Relaxed structures from a DFT study of Mg on Ti's site in SrTiO3 (I4/mcm)

They can include metastable forms, forms that only their symmetry keeps from distorting, and reference structures, such as a clean host or a free molecule. Many lattices were held, and may come from another functional. Learned potentials proposed many of the starting structures, and made any amorphous part.

A supercell with the defect (1 Mg, 78 O, 26 Sr and 25 Ti atoms, charge -1, net moment 1 μB), relaxed in HSE06:
130
Lattice="11.0356 -5.5178 0 8.2767 8.2767 3.913 -2.7588 2.759 11.7386" pbc="T T T"
Sr 11.019 -2.807 1.931
Sr 2.734 -0.033 1.932
Sr 8.273 -0.048 1.935
Sr 5.522 2.697 1.902
O 8.351 -2.693 1.972
O 5.418 0.017 1.987
O 10.977 0.019 1.984
O 2.863 2.82 1.987
Ti 8.262 -2.812 3.932
O 6.964 -1.268 3.88
O 12.474 -1.311 3.888
Ti 11.041 -0.07 3.876
Ti 5.512 -0.047 3.887
O 12.469 1.421 3.864
O 1.329 1.461 3.865
O 6.846 1.488 3.864
O 17.648 1.496 3.875
Ti 2.744 2.7 3.866
Ti 8.302 2.701 3.866
Ti 13.741 2.827 3.87
O 12.519 4.202 3.901
O 7.018 4.269 3.9
Ti 5.523 5.4 3.85
Ti 10.924 5.54 3.872
O 9.596 -4.178 3.981
O 4.216 -1.415 4.013
O 9.742 -1.412 3.985
O 9.621 1.339 3.978
O 4.076 1.354 3.982
O 15.271 1.38 3.964
O 9.774 4.036 4.021
O 4.18 4.108 4.034
O 15.247 4.107 4.004
O 9.54 6.725 3.959
O 8.202 -2.738 5.842
Sr 2.754 -0.036 5.842
Sr 11.015 -2.8 5.85
Sr 8.261 -0.048 5.852
Sr 13.782 -0.03 5.852
O 5.595 0.068 5.886
O 11.135 0.053 5.883
Sr 5.512 2.708 5.858
Sr 11.04 2.726 5.852
O 13.757 2.742 5.889
O 2.668 2.763 5.901
O 8.199 2.765 5.902
Sr 16.545 2.75 5.88
O 5.607 5.502 5.923
Sr 8.27 5.481 5.871
Sr 13.795 5.511 5.857
O 11.13 5.557 5.902
O 8.19 8.252 5.954
O 9.602 -1.276 7.74
O 6.823 -1.408 7.848
Ti 5.502 -0.051 7.806
Ti 11.017 -0.053 7.785
O 4.204 1.488 7.794
O 9.733 1.478 7.796
O 15.256 1.47 7.813
Ti 2.747 2.711 7.783
Ti 8.264 2.704 7.785
Ti 13.785 2.707 7.789
O 4.07 4.23 7.8
O 9.607 4.23 7.78
O 15.118 4.234 7.761
Ti 5.51 5.465 7.776
Ti 11.027 5.472 7.782
O 9.738 6.974 7.826
Ti 8.261 8.219 7.761
Ti 8.265 -2.817 7.877
O 1.452 1.342 7.935
O 6.978 1.342 7.919
O 12.497 1.343 7.898
O 1.312 4.105 7.886
O 6.843 4.089 7.913
O 12.366 4.095 7.873
O 6.965 6.842 7.952
O 8.341 -2.719 9.702
Sr 11.03 2.722 9.747
Sr 2.748 -0.01 9.757
O 5.425 0.027 9.785
Sr 8.267 -0.047 9.767
O 10.958 0.013 9.787
Sr -0.031 2.734 9.758
Sr 5.498 2.721 9.755
O 2.828 2.805 9.812
O 8.376 2.801 9.813
O 13.874 2.802 9.79
Sr 2.749 5.482 9.751
O 5.444 5.501 9.823
Sr 8.277 5.483 9.755
O 10.985 5.501 9.812
Sr 13.801 5.481 9.773
Sr 5.511 8.247 9.77
O 8.377 8.317 9.827
Mg 8.267 -2.726 11.737
O 6.947 -1.193 11.703
Ti 5.541 -0.058 11.735
Ti 11.019 -0.074 11.698
O 1.278 1.492 11.696
O 6.807 1.531 11.688
O 12.347 1.505 11.658
Ti 2.745 2.703 11.698
Ti 8.265 2.71 11.696
Ti 13.774 2.697 11.69
O 12.508 4.245 11.738
O 1.486 4.274 11.709
O 6.996 4.262 11.726
Ti 5.514 5.459 11.686
Ti 11.029 5.466 11.7
O 6.834 7.001 11.697
O 12.354 7.003 11.68
Ti 8.27 8.23 11.684
O 6.979 9.747 11.694
O 9.804 -1.408 11.828
O 9.578 1.341 11.811
O 4.031 1.353 11.802
O 4.231 4.088 11.848
O 9.749 4.098 11.832
O 15.247 4.086 11.789
O 4.077 6.848 11.779
O 9.603 6.85 11.796
Sr 11.02 2.724 13.65
Sr 5.518 8.248 13.635
O 13.725 2.678 13.703
Sr 8.273 5.498 13.664
Sr 13.79 5.513 13.658
O 5.607 5.571 13.731
O 11.14 5.57 13.719
O 8.214 8.254 13.723
